Relaxed crystal structures

CaThI6 (P-31c), relaxed in r2SCAN+rVV10:
{"group": "P-31c", "cell": {"a": 7.55, "c": 14.011}, "sites": [["Th", "2c", "1/3", "2/3", 0.25], ["Ca", "2b", 0, 0, 0], ["I", "12i", -0.0066, 0.3387, 0.1252]]}

LaThI6 (Pm), relaxed in r2SCAN+rVV10:
{"group": "Pm", "cell": {"a": 8.366, "b": 10.073, "c": 7.483, "beta": 106.25}, "sites": [["Th", "1a", 0.223, 0, 0.511], ["Th", "1a", 0.7458, 0, 0.5118], ["La", "1b", 0.9708, 0.5, 0.4573], ["La", "1b", 0.4717, 0.5, 0.4603], ["I", "1a", 0.0687, 0, 0.8463], ["I", "1a", 0.5642, 0, 0.8317], ["I", "2c", 0.9219, 0.1834, 0.2637], ["I", "2c", 0.426, 0.181, 0.2764], ["I", "1b", 0.1402, 0.5, 0.1288], ["I", "1b", 0.6369, 0.5, 0.1279], ["I", "2c", 0.2784, 0.3117, 0.6953], ["I", "2c", 0.7826, 0.3118, 0.6956]]}

LaThI6 (I4/m), relaxed in r2SCAN+rVV10:
{"group": "I4/m", "cell": {"a": 7.623, "c": 21.703}, "sites": [["Th", "4e", 0, 0, 0.0782], ["La", "4e", 0, 0, 0.2561], ["I", "8h", 0.1674, 0.3087, 0], ["I", "16i", 0.3148, 0.1677, 0.1678]]}

LaThI6 (I4/m), relaxed in r2SCAN+rVV10:
{"group": "I4/m", "cell": {"a": 7.794, "c": 22.589}, "sites": [["Th", "4e", 0, 0, 0.0752], ["La", "4d", 0, 0.5, 0.25], ["I", "8h", 0.1545, 0.306, 0], ["I", "16i", 0.2662, 0.2287, 0.1643]]}

LaZrI6 (P2/m), relaxed in r2SCAN+rVV10:
{"group": "P2/m", "cell": {"a": 7.467, "b": 13.015, "c": 7.38, "beta": 108.36}, "sites": [["Zr", "2i", 0, 0.1281, 0], ["La", "2j", 0.5, 0.3256, 0], ["I", "2m", 0.2626, 0, 0.2648], ["I", "2n", 0.7278, 0.5, 0.2767], ["I", "4o", 0.2257, 0.303, 0.2416], ["I", "4o", 0.7672, 0.151, 0.2486]]}

YZrI6 (P2/m), relaxed in r2SCAN+rVV10:
{"group": "P2/m", "cell": {"a": 7.301, "b": 12.509, "c": 7.372, "beta": 108}, "sites": [["Zr", "2i", 0, 0.1332, 0], ["Y", "2j", 0.5, 0.3297, 0], ["I", "2m", 0.2616, 0, 0.2685], ["I", "2n", 0.7302, 0.5, 0.2629], ["I", "4o", 0.2349, 0.3145, 0.2366], ["I", "4o", 0.7591, 0.159, 0.2467]]}

YZrI6 (P-1), relaxed in r2SCAN+rVV10:
{"group": "P-1", "cell": {"a": 7.303, "b": 12.48, "c": 8.099, "alpha": 120.85, "beta": 89.27, "gamma": 89.93}, "sites": [["Zr", "2i", 0.0014, 0.1337, 0.0017], ["Y", "2i", 0.5016, 0.3297, 0.004], ["I", "2i", 0.1739, 0.0884, 0.2713], ["I", "2i", 0.6504, 0.5879, 0.2583], ["I", "2i", 0.1594, 0.3955, 0.2415], ["I", "2i", 0.1548, 0.7614, 0.2346], ["I", "2i", 0.6835, 0.2449, 0.2556], ["I", "2i", 0.6747, 0.9243, 0.2457]]}

YZrI6 (P-62m), relaxed in r2SCAN+rVV10:
{"group": "P-62m", "cell": {"a": 7.328, "c": 14.032}, "sites": [["Zr", "2e", 0, 0, 0.1106], ["Y", "2e", 0, 0, 0.3663], ["I", "3f", 0.3305, 0, 0], ["I", "6i", 0.6749, 0, 0.2352], ["I", "3g", 0.3263, 0, 0.5]]}

YI3 (P63/mcm), relaxed in r2SCAN+rVV10:
{"group": "P6_3/mcm", "cell": {"a": 7.329, "c": 7.5}, "sites": [["Y", "2b", 0, 0, 0], ["I", "6g", 0.3256, 0, 0.25]]}

YZrI6 (R32), relaxed in r2SCAN+rVV10:
{"group": "R32", "cell": {"a": 7.379, "c": 41.016}, "sites": [["Zr", "6c", 0, 0, 0.0377], ["Y", "6c", 0, 0, 0.1258], ["I", "9d", 0.3289, 0, 0], ["I", "18f", 0.678, 0, 0.0805], ["I", "9e", 0.319, 0, 0.5]]}
